Relaxed surfaces of Pd9Si2 (Pnma)

Miller indices refer to the conventional cell with roughly a = 9.1 Å, b = 7.5 Å, c = 9.5 Å. A slab's termination, or an adsorbate's site, needn't be the most stable one. Unless it was free, the lattice is the bulk crystal's, which may come from another functional.

A (001) slab with H added as an adsorbate (HPd36Si8), relaxed in RPBE with the first 26 atoms held:
45
Lattice="7.5892 0 0 0 9.2321 0 0 0 23.3067" pbc="T T F"
Pd 1.897 5.444 5.974
Pd 5.692 1.513 6.368
Pd 4.158 8.229 6.54
Pd 7.226 8.229 6.54
Pd 0.476 3.016 6.847
Pd 3.319 3.016 6.847
Pd 1.897 0.515 7.184
Pd 4.308 5.579 7.357
Pd 7.076 5.579 7.357
Si 1.897 7.28 7.354
Si 5.692 3.575 7.524
Si 5.692 8.033 8.333
Pd 4.279 0.948 8.678
Pd 7.105 0.948 8.678
Si 1.897 2.507 8.717
Pd 1.897 5.063 8.811
Pd 0.444 7.54 9.26
Pd 3.351 7.54 9.26
Pd 4.271 3.588 9.494
Pd 7.113 3.588 9.494
Pd 5.692 6.013 9.776
Pd 1.897 0.546 10.147
Pd 5.692 8.686 10.66
Pd 1.897 3.22 11.031
Pd 0.476 5.644 11.312
Pd 3.318 5.644 11.312
Pd 4.237 1.691 11.545
Pd 7.147 1.691 11.545
Pd 5.692 4.158 11.986
Si 5.692 6.714 12.072
Pd 0.483 8.291 12.128
Pd 3.312 8.291 12.128
Si 1.897 1.188 12.471
Si 1.897 5.672 13.287
Si 5.692 1.924 13.448
Pd 0.516 3.667 13.445
Pd 3.278 3.667 13.445
Pd 5.692 8.683 13.689
Pd 4.294 6.221 13.985
Pd 7.09 6.221 13.985
Pd 0.363 1.027 14.268
Pd 3.431 1.027 14.268
Pd 1.897 7.738 14.434
Pd 5.692 3.754 14.822
H 5.692 7.173 14.824

A (001) slab with H added as an adsorbate (HPd36Si8), relaxed in RPBE with the first 26 atoms held:
45
Lattice="7.5892 0 0 0 9.2321 0 0 0 23.3067" pbc="T T F"
Pd 1.897 5.444 5.974
Pd 5.692 1.513 6.368
Pd 4.158 8.229 6.54
Pd 7.226 8.229 6.54
Pd 0.476 3.016 6.847
Pd 3.319 3.016 6.847
Pd 1.897 0.515 7.184
Pd 4.308 5.579 7.357
Pd 7.076 5.579 7.357
Si 1.897 7.28 7.354
Si 5.692 3.575 7.524
Si 5.692 8.033 8.333
Pd 4.279 0.948 8.678
Pd 7.105 0.948 8.678
Si 1.897 2.507 8.717
Pd 1.897 5.063 8.811
Pd 0.444 7.54 9.26
Pd 3.351 7.54 9.26
Pd 4.271 3.588 9.494
Pd 7.113 3.588 9.494
Pd 5.692 6.013 9.776
Pd 1.897 0.546 10.147
Pd 5.692 8.686 10.66
Pd 1.897 3.22 11.031
Pd 0.476 5.644 11.312
Pd 3.318 5.644 11.312
Pd 4.24 1.691 11.549
Pd 7.144 1.691 11.549
Pd 5.692 4.169 11.99
Si 5.692 6.709 12.101
Pd 0.499 8.299 12.124
Pd 3.296 8.299 12.124
Si 1.897 1.197 12.478
Si 1.897 5.65 13.282
Pd 0.511 3.658 13.449
Pd 3.284 3.658 13.449
Si 5.692 1.996 13.456
Pd 5.692 8.748 13.579
Pd 4.255 6.253 13.973
Pd 7.129 6.253 13.973
Pd 0.363 1.007 14.271
Pd 3.431 1.007 14.271
Pd 1.897 7.705 14.479
Pd 5.692 3.827 14.845
H 1.897 7.008 15.89

A (100) slab with H added as an adsorbate (HPd36Si8), relaxed in r2SCAN with the first 22 atoms held:
45
Lattice="7.4644 0 0 0 9.4555 0 0 0 22.9306" pbc="T T F"
Pd 0.388 5.881 6.35
Pd 3.344 5.881 6.35
Si 1.866 7.722 6.258
Pd 1.866 0.612 6.562
Si 5.598 6.725 6.941
Pd 4.146 8.569 6.877
Pd 7.051 8.569 6.877
Pd 0.508 3.016 6.995
Pd 3.224 3.016 6.995
Pd 5.598 4.438 7.299
Pd 5.598 1.611 7.541
Pd 1.866 5.045 8.508
Pd 1.866 7.987 8.573
Pd 0.425 0.887 8.926
Pd 3.308 0.887 8.926
Pd 4.211 6.417 8.92
Pd 6.986 6.417 8.92
Si 1.866 2.747 9.024
Pd 5.598 8.783 9.286
Pd 4.157 3.57 9.528
Pd 7.04 3.57 9.528
Si 5.598 1.665 9.921
Si 1.866 6.392 10.507
Pd 0.424 8.292 10.908
Pd 3.308 8.292 10.908
Pd 1.866 4.057 11.149
Si 5.598 7.477 11.407
Pd 0.479 1.692 11.508
Pd 3.253 1.692 11.508
Pd 4.163 5.613 11.503
Pd 7.033 5.613 11.503
Pd 5.598 0.321 11.92
Pd 5.598 3.259 11.868
Pd 1.866 6.342 12.882
Pd 1.866 9.162 13.116
Si 1.866 1.994 13.489
Pd 4.228 7.766 13.458
Pd 6.969 7.766 13.458
Pd 0.412 3.832 13.555
Pd 3.32 3.832 13.555
Pd 5.598 5.334 13.914
Pd 4.116 1.153 14.089
Pd 7.08 1.153 14.089
Si 5.598 2.992 14.183
H 5.598 7.251 14.448

A (100) slab with H added as an adsorbate (HPd36Si8), relaxed in r2SCAN with the first 22 atoms held:
45
Lattice="7.4644 0 0 0 9.4555 0 0 0 22.9306" pbc="T T F"
Pd 0.388 5.881 6.35
Pd 3.344 5.881 6.35
Si 1.866 7.722 6.258
Pd 1.866 0.612 6.562
Si 5.598 6.725 6.941
Pd 4.146 8.569 6.877
Pd 7.051 8.569 6.877
Pd 0.508 3.016 6.995
Pd 3.224 3.016 6.995
Pd 5.598 4.438 7.299
Pd 5.598 1.611 7.541
Pd 1.866 5.045 8.508
Pd 1.866 7.987 8.573
Pd 0.425 0.887 8.926
Pd 3.308 0.887 8.926
Pd 4.211 6.417 8.92
Pd 6.986 6.417 8.92
Si 1.866 2.747 9.024
Pd 5.598 8.783 9.286
Pd 4.157 3.57 9.528
Pd 7.04 3.57 9.528
Si 5.598 1.665 9.921
Si 1.851 6.395 10.522
Pd 0.407 8.296 10.904
Pd 3.31 8.297 10.886
Pd 1.86 4.061 11.157
Si 5.589 7.473 11.399
Pd 0.464 1.703 11.516
Pd 3.24 1.691 11.519
Pd 4.147 5.611 11.503
Pd 7.027 5.619 11.508
Pd 5.591 0.318 11.924
Pd 5.591 3.263 11.853
Pd 1.882 6.288 12.954
Pd 1.869 9.165 13.103
Pd 4.248 7.743 13.419
Si 1.861 1.993 13.504
Pd 6.928 7.756 13.494
Pd 0.4 3.826 13.555
Pd 3.322 3.822 13.555
Pd 5.588 5.328 13.882
H 1.214 7.666 13.93
Pd 4.118 1.141 14.093
Pd 7.081 1.143 14.101
Si 5.596 2.974 14.165

A (100) slab with H added as an adsorbate (HPd36Si8), relaxed in r2SCAN with the first 22 atoms held:
45
Lattice="7.4644 0 0 0 9.4555 0 0 0 22.9306" pbc="T T F"
Pd 0.388 5.881 6.35
Pd 3.344 5.881 6.35
Si 1.866 7.722 6.258
Pd 1.866 0.612 6.562
Si 5.598 6.725 6.941
Pd 4.146 8.569 6.877
Pd 7.051 8.569 6.877
Pd 0.508 3.016 6.995
Pd 3.224 3.016 6.995
Pd 5.598 4.438 7.299
Pd 5.598 1.611 7.541
Pd 1.866 5.045 8.508
Pd 1.866 7.987 8.573
Pd 0.425 0.887 8.926
Pd 3.308 0.887 8.926
Pd 4.211 6.417 8.92
Pd 6.986 6.417 8.92
Si 1.866 2.747 9.024
Pd 5.598 8.783 9.286
Pd 4.157 3.57 9.528
Pd 7.04 3.57 9.528
Si 5.598 1.665 9.921
Si 1.866 6.39 10.523
Pd 0.431 8.291 10.898
Pd 3.302 8.291 10.898
Pd 1.866 4.059 11.151
Si 5.598 7.456 11.367
Pd 0.486 1.695 11.506
Pd 3.246 1.695 11.506
Pd 4.155 5.611 11.519
Pd 7.041 5.611 11.519
Pd 5.598 0.315 11.89
Pd 5.598 3.25 11.866
Pd 1.866 6.33 12.911
Pd 1.866 9.163 13.112
Pd 4.256 7.766 13.444
Pd 6.94 7.766 13.444
Si 1.866 1.977 13.501
Pd 0.404 3.809 13.559
Pd 3.328 3.809 13.559
Pd 5.598 5.335 13.902
Pd 4.149 1.137 14.081
Pd 7.047 1.137 14.081
H 5.598 8.976 14.081
Si 5.598 3.015 14.193

A (100) slab with H added as an adsorbate (HPd36Si8), relaxed in r2SCAN with the first 22 atoms held:
45
Lattice="7.4644 0 0 0 9.4555 0 0 0 22.9306" pbc="T T F"
Pd 0.388 5.881 6.35
Pd 3.344 5.881 6.35
Si 1.866 7.722 6.258
Pd 1.866 0.612 6.562
Si 5.598 6.725 6.941
Pd 4.146 8.569 6.877
Pd 7.051 8.569 6.877
Pd 0.508 3.016 6.995
Pd 3.224 3.016 6.995
Pd 5.598 4.438 7.299
Pd 5.598 1.611 7.541
Pd 1.866 5.045 8.508
Pd 1.866 7.987 8.573
Pd 0.425 0.887 8.926
Pd 3.308 0.887 8.926
Pd 4.211 6.417 8.92
Pd 6.986 6.417 8.92
Si 1.866 2.747 9.024
Pd 5.598 8.783 9.286
Pd 4.157 3.57 9.528
Pd 7.04 3.57 9.528
Si 5.598 1.665 9.921
Si 1.866 6.401 10.497
Pd 0.426 8.297 10.907
Pd 3.306 8.297 10.907
Pd 1.866 4.073 11.129
Si 5.598 7.467 11.401
Pd 0.483 1.703 11.49
Pd 3.249 1.703 11.49
Pd 4.167 5.599 11.498
Pd 7.029 5.599 11.498
Pd 5.598 0.308 11.897
Pd 5.598 3.202 11.951
Pd 1.866 6.368 12.875
Pd 1.866 9.192 13.143
Pd 4.241 7.768 13.437
Pd 6.956 7.768 13.437
Si 1.866 2.035 13.452
Pd 0.426 3.884 13.561
Pd 3.306 3.884 13.561
Pd 5.598 5.389 13.819
Pd 4.145 1.206 14.001
Pd 7.052 1.206 14.001
Si 5.598 3.086 14.416
H 5.598 3.171 15.928

A (100) slab with S added as an adsorbate (Pd36SSi8), relaxed in r2SCAN with the first 22 atoms held:
45
Lattice="7.4644 0 0 0 9.4555 0 0 0 22.9306" pbc="T T F"
Pd 0.388 5.881 6.35
Pd 3.344 5.881 6.35
Si 1.866 7.722 6.258
Pd 1.866 0.612 6.562
Si 5.598 6.725 6.941
Pd 4.146 8.569 6.877
Pd 7.051 8.569 6.877
Pd 0.508 3.016 6.995
Pd 3.224 3.016 6.995
Pd 5.598 4.438 7.299
Pd 5.598 1.611 7.541
Pd 1.866 5.045 8.508
Pd 1.866 7.987 8.573
Pd 0.425 0.887 8.926
Pd 3.308 0.887 8.926
Pd 4.211 6.417 8.92
Pd 6.986 6.417 8.92
Si 1.866 2.747 9.024
Pd 5.598 8.783 9.286
Pd 4.157 3.57 9.528
Pd 7.04 3.57 9.528
Si 5.598 1.665 9.921
Si 1.867 6.39 10.519
Pd 0.426 8.304 10.905
Pd 3.306 8.304 10.905
Pd 1.866 4.048 11.138
Si 5.598 7.463 11.343
Pd 0.474 1.682 11.539
Pd 3.259 1.682 11.539
Pd 4.154 5.622 11.512
Pd 7.042 5.622 11.512
Pd 5.598 3.271 11.844
Pd 5.599 0.322 11.901
Pd 1.866 6.309 12.905
Pd 1.866 9.179 13.114
Pd 4.207 7.728 13.448
Pd 6.989 7.728 13.448
Si 1.866 1.984 13.511
Pd 0.405 3.818 13.542
Pd 3.327 3.818 13.542
Pd 5.598 5.372 13.932
Pd 4.174 1.194 14.209
Pd 7.023 1.194 14.209
Si 5.598 3.083 14.159
S 5.598 8.856 14.932

A (100) slab with S added as an adsorbate (Pd36SSi8), relaxed in r2SCAN with the first 22 atoms held:
45
Lattice="7.4644 0 0 0 9.4555 0 0 0 22.9306" pbc="T T F"
Pd 0.388 5.881 6.35
Pd 3.344 5.881 6.35
Si 1.866 7.722 6.258
Pd 1.866 0.612 6.562
Si 5.598 6.725 6.941
Pd 4.146 8.569 6.877
Pd 7.051 8.569 6.877
Pd 0.508 3.016 6.995
Pd 3.224 3.016 6.995
Pd 5.598 4.438 7.299
Pd 5.598 1.611 7.541
Pd 1.866 5.045 8.508
Pd 1.866 7.987 8.573
Pd 0.425 0.887 8.926
Pd 3.308 0.887 8.926
Pd 4.211 6.417 8.92
Pd 6.986 6.417 8.92
Si 1.866 2.747 9.024
Pd 5.598 8.783 9.286
Pd 4.157 3.57 9.528
Pd 7.04 3.57 9.528
Si 5.598 1.665 9.921
Si 1.866 6.385 10.517
Pd 0.421 8.294 10.898
Pd 3.311 8.294 10.898
Pd 1.866 4.047 11.14
Si 5.598 7.462 11.312
Pd 0.473 1.684 11.515
Pd 3.259 1.684 11.515
Pd 4.161 5.618 11.518
Pd 7.035 5.618 11.518
Pd 5.598 0.299 11.93
Pd 5.598 3.264 11.864
Pd 1.866 6.305 12.897
Pd 1.866 9.139 13.08
Si 1.866 1.948 13.514
Pd 0.403 3.77 13.538
Pd 3.329 3.77 13.538
Pd 4.196 7.742 13.454
Pd 7.001 7.742 13.454
Pd 5.598 5.247 13.937
Pd 4.092 1.079 14.123
Pd 7.104 1.079 14.123
Si 5.598 2.871 14.165
S 5.598 7.2 15.15

A (001) slab with H added as an adsorbate (HPd36Si8), relaxed in r2SCAN with the first 22 atoms held:
45
Lattice="7.4644 0 0 0 9.0727 0 0 0 23.1561" pbc="T T F"
Pd 5.598 8.291 5.993
Pd 1.866 3.07 6.375
Pd 0.353 5.509 6.528
Pd 3.379 5.509 6.528
Pd 4.197 1.574 6.82
Pd 7 1.574 6.82
Pd 5.598 4.016 7.148
Si 5.598 6.453 7.321
Pd 0.502 8.114 7.333
Pd 3.23 8.114 7.333
Si 1.866 1.012 7.474
Si 1.866 5.722 8.287
Pd 0.471 3.607 8.639
Pd 3.261 3.607 8.639
Si 5.598 2.066 8.665
Pd 5.598 8.623 8.779
Pd 4.169 6.199 9.212
Pd 7.028 6.199 9.212
Pd 0.467 1.01 9.427
Pd 3.266 1.01 9.427
Pd 1.866 7.708 9.71
Pd 5.598 4.003 10.074
Pd 1.866 5.064 10.588
Pd 5.598 1.354 10.946
Pd 4.194 8.063 11.23
Pd 7.002 8.063 11.23
Pd 0.434 2.87 11.478
Pd 3.298 2.87 11.478
Pd 1.866 0.44 11.88
Pd 4.213 5.472 12.017
Pd 6.983 5.472 12.017
Si 1.866 7.003 11.984
Si 5.598 3.33 12.341
Si 5.598 8.037 13.175
Pd 4.233 0.934 13.337
Pd 6.964 0.934 13.337
Si 1.866 2.59 13.365
Pd 1.866 5.017 13.483
Pd 0.471 7.466 13.836
Pd 3.261 7.466 13.836
Pd 4.145 3.561 14.152
Pd 7.051 3.561 14.152
Pd 5.598 6.006 14.331
Pd 1.866 0.742 14.676
H 5.598 4.174 15.082

A (001) slab with H added as an adsorbate (HPd36Si8), relaxed in r2SCAN with the first 22 atoms held:
45
Lattice="7.4644 0 0 0 9.0727 0 0 0 23.1561" pbc="T T F"
Pd 5.598 8.291 5.993
Pd 1.866 3.07 6.375
Pd 0.353 5.509 6.528
Pd 3.379 5.509 6.528
Pd 4.197 1.574 6.82
Pd 7 1.574 6.82
Pd 5.598 4.016 7.148
Si 5.598 6.453 7.321
Pd 0.502 8.114 7.333
Pd 3.23 8.114 7.333
Si 1.866 1.012 7.474
Si 1.866 5.722 8.287
Pd 0.471 3.607 8.639
Pd 3.261 3.607 8.639
Si 5.598 2.066 8.665
Pd 5.598 8.623 8.779
Pd 4.169 6.199 9.212
Pd 7.028 6.199 9.212
Pd 0.467 1.01 9.427
Pd 3.266 1.01 9.427
Pd 1.866 7.708 9.71
Pd 5.598 4.003 10.074
Pd 1.866 5.068 10.597
Pd 5.598 1.36 10.948
Pd 4.192 8.056 11.246
Pd 7.005 8.056 11.246
Pd 0.434 2.871 11.442
Pd 3.298 2.871 11.442
Pd 1.866 0.462 11.866
Pd 4.204 5.454 12.02
Pd 6.992 5.454 12.02
Si 1.866 7.019 11.981
Si 5.598 3.355 12.364
Si 5.598 8.044 13.195
Pd 4.237 0.943 13.321
Pd 6.96 0.943 13.321
Si 1.866 2.641 13.328
Pd 1.866 5.078 13.572
Pd 0.485 7.492 13.868
Pd 3.247 7.492 13.868
Pd 4.089 3.537 14.13
Pd 7.107 3.537 14.13
Pd 5.598 5.98 14.279
Pd 1.866 0.814 14.652
H 1.866 6.557 14.722

A (001) slab with H added as an adsorbate (HPd36Si8), relaxed in r2SCAN with the first 22 atoms held:
45
Lattice="7.4644 0 0 0 9.0727 0 0 0 23.1561" pbc="T T F"
Pd 5.598 8.291 5.993
Pd 1.866 3.07 6.375
Pd 0.353 5.509 6.528
Pd 3.379 5.509 6.528
Pd 4.197 1.574 6.82
Pd 7 1.574 6.82
Pd 5.598 4.016 7.148
Si 5.598 6.453 7.321
Pd 0.502 8.114 7.333
Pd 3.23 8.114 7.333
Si 1.866 1.012 7.474
Si 1.866 5.722 8.287
Pd 0.471 3.607 8.639
Pd 3.261 3.607 8.639
Si 5.598 2.066 8.665
Pd 5.598 8.623 8.779
Pd 4.169 6.199 9.212
Pd 7.028 6.199 9.212
Pd 0.467 1.01 9.427
Pd 3.266 1.01 9.427
Pd 1.866 7.708 9.71
Pd 5.598 4.003 10.074
Pd 1.863 5.069 10.585
Pd 5.587 1.369 10.944
Pd 4.193 8.068 11.219
Pd 6.982 8.077 11.234
Pd 0.425 2.878 11.435
Pd 3.277 2.861 11.439
Pd 1.857 0.435 11.889
Pd 4.211 5.444 11.973
Si 1.694 7.006 11.992
Pd 7.014 5.48 12.052
Si 5.586 3.341 12.371
Si 5.566 8.084 13.184
Pd 4.216 0.976 13.321
Pd 6.943 0.991 13.323
Si 1.843 2.658 13.327
Pd 1.892 5.117 13.583
Pd 3.185 7.55 13.794
Pd 0.361 7.513 13.901
Pd 4.066 3.551 14.138
Pd 7.11 3.602 14.124
Pd 5.466 6.004 14.284
H 3.511 5.804 14.37
Pd 1.836 0.828 14.664

A (001) slab with H added as an adsorbate (HPd36Si8), relaxed in r2SCAN with the first 22 atoms held:
45
Lattice="7.4644 0 0 0 9.0727 0 0 0 23.1561" pbc="T T F"
Pd 5.598 8.291 5.993
Pd 1.866 3.07 6.375
Pd 0.353 5.509 6.528
Pd 3.379 5.509 6.528
Pd 4.197 1.574 6.82
Pd 7 1.574 6.82
Pd 5.598 4.016 7.148
Si 5.598 6.453 7.321
Pd 0.502 8.114 7.333
Pd 3.23 8.114 7.333
Si 1.866 1.012 7.474
Si 1.866 5.722 8.287
Pd 0.471 3.607 8.639
Pd 3.261 3.607 8.639
Si 5.598 2.066 8.665
Pd 5.598 8.623 8.779
Pd 4.169 6.199 9.212
Pd 7.028 6.199 9.212
Pd 0.467 1.01 9.427
Pd 3.266 1.01 9.427
Pd 1.866 7.708 9.71
Pd 5.598 4.003 10.074
Pd 1.866 5.081 10.584
Pd 5.598 1.369 10.953
Pd 4.189 8.059 11.233
Pd 7.008 8.059 11.233
Pd 0.439 2.878 11.447
Pd 3.293 2.878 11.447
Pd 1.866 0.458 11.869
Pd 4.218 5.452 12.007
Pd 6.978 5.452 12.007
Si 1.866 7.034 12.009
Si 5.598 3.354 12.374
Si 5.598 8.067 13.177
Pd 4.23 0.952 13.322
Pd 6.967 0.952 13.322
Si 1.866 2.576 13.339
Pd 1.866 5.024 13.46
Pd 0.446 7.456 13.857
Pd 3.286 7.456 13.857
Pd 4.087 3.56 14.136
Pd 7.11 3.56 14.136
Pd 5.598 5.998 14.304
Pd 1.866 0.738 14.669
H 5.598 6.619 15.733

A (001) slab with S added as an adsorbate (Pd36SSi8), relaxed in r2SCAN with the first 22 atoms held:
45
Lattice="7.4644 0 0 0 9.0727 0 0 0 23.1561" pbc="T T F"
Pd 5.598 8.291 5.993
Pd 1.866 3.07 6.375
Pd 0.353 5.509 6.528
Pd 3.379 5.509 6.528
Pd 4.197 1.574 6.82
Pd 7 1.574 6.82
Pd 5.598 4.016 7.148
Si 5.598 6.453 7.321
Pd 0.502 8.114 7.333
Pd 3.23 8.114 7.333
Si 1.866 1.012 7.474
Si 1.866 5.722 8.287
Pd 0.471 3.607 8.639
Pd 3.261 3.607 8.639
Si 5.598 2.066 8.665
Pd 5.598 8.623 8.779
Pd 4.169 6.199 9.212
Pd 7.028 6.199 9.212
Pd 0.467 1.01 9.427
Pd 3.266 1.01 9.427
Pd 1.866 7.708 9.71
Pd 5.598 4.003 10.074
Pd 1.88 5.086 10.605
Pd 5.587 1.366 10.93
Pd 4.175 8.067 11.234
Pd 6.979 8.074 11.22
Pd 0.411 2.902 11.42
Pd 3.276 2.877 11.426
Pd 1.858 0.45 11.898
Pd 4.246 5.452 11.988
Si 1.775 7.037 12.007
Pd 7.042 5.5 12.062
Si 5.544 3.319 12.392
Si 5.585 8.139 13.164
Pd 4.217 1.045 13.301
Pd 6.944 1.04 13.304
Si 1.821 2.758 13.305
Pd 1.817 5.209 13.684
Pd 0.407 7.612 13.866
Pd 3.248 7.594 13.868
Pd 7.065 3.625 14.12
Pd 3.989 3.61 14.183
Pd 5.577 6.076 14.326
Pd 1.846 0.932 14.65
S 3.495 5.694 15.309

A (001) slab with S added as an adsorbate (Pd36SSi8), relaxed in r2SCAN with the first 22 atoms held:
45
Lattice="7.4644 0 0 0 9.0727 0 0 0 23.1561" pbc="T T F"
Pd 5.598 8.291 5.993
Pd 1.866 3.07 6.375
Pd 0.353 5.509 6.528
Pd 3.379 5.509 6.528
Pd 4.197 1.574 6.82
Pd 7 1.574 6.82
Pd 5.598 4.016 7.148
Si 5.598 6.453 7.321
Pd 0.502 8.114 7.333
Pd 3.23 8.114 7.333
Si 1.866 1.012 7.474
Si 1.866 5.722 8.287
Pd 0.471 3.607 8.639
Pd 3.261 3.607 8.639
Si 5.598 2.066 8.665
Pd 5.598 8.623 8.779
Pd 4.169 6.199 9.212
Pd 7.028 6.199 9.212
Pd 0.467 1.01 9.427
Pd 3.266 1.01 9.427
Pd 1.866 7.708 9.71
Pd 5.598 4.003 10.074
Pd 1.866 5.072 10.599
Pd 5.598 1.35 10.943
Pd 4.188 8.055 11.222
Pd 7.008 8.055 11.222
Pd 0.431 2.885 11.467
Pd 3.302 2.885 11.467
Pd 1.866 0.444 11.883
Si 1.866 7.016 11.989
Pd 4.21 5.471 12.07
Pd 6.987 5.471 12.07
Si 5.598 3.326 12.332
Si 5.598 8.102 13.153
Pd 4.223 0.964 13.326
Pd 6.973 0.964 13.326
Si 1.866 2.605 13.344
Pd 1.866 5.043 13.515
Pd 0.47 7.502 13.837
Pd 3.262 7.502 13.837
Pd 4.122 3.556 14.173
Pd 7.074 3.556 14.173
Pd 5.598 6.084 14.379
Pd 1.866 0.783 14.687
S 5.598 4.254 15.839
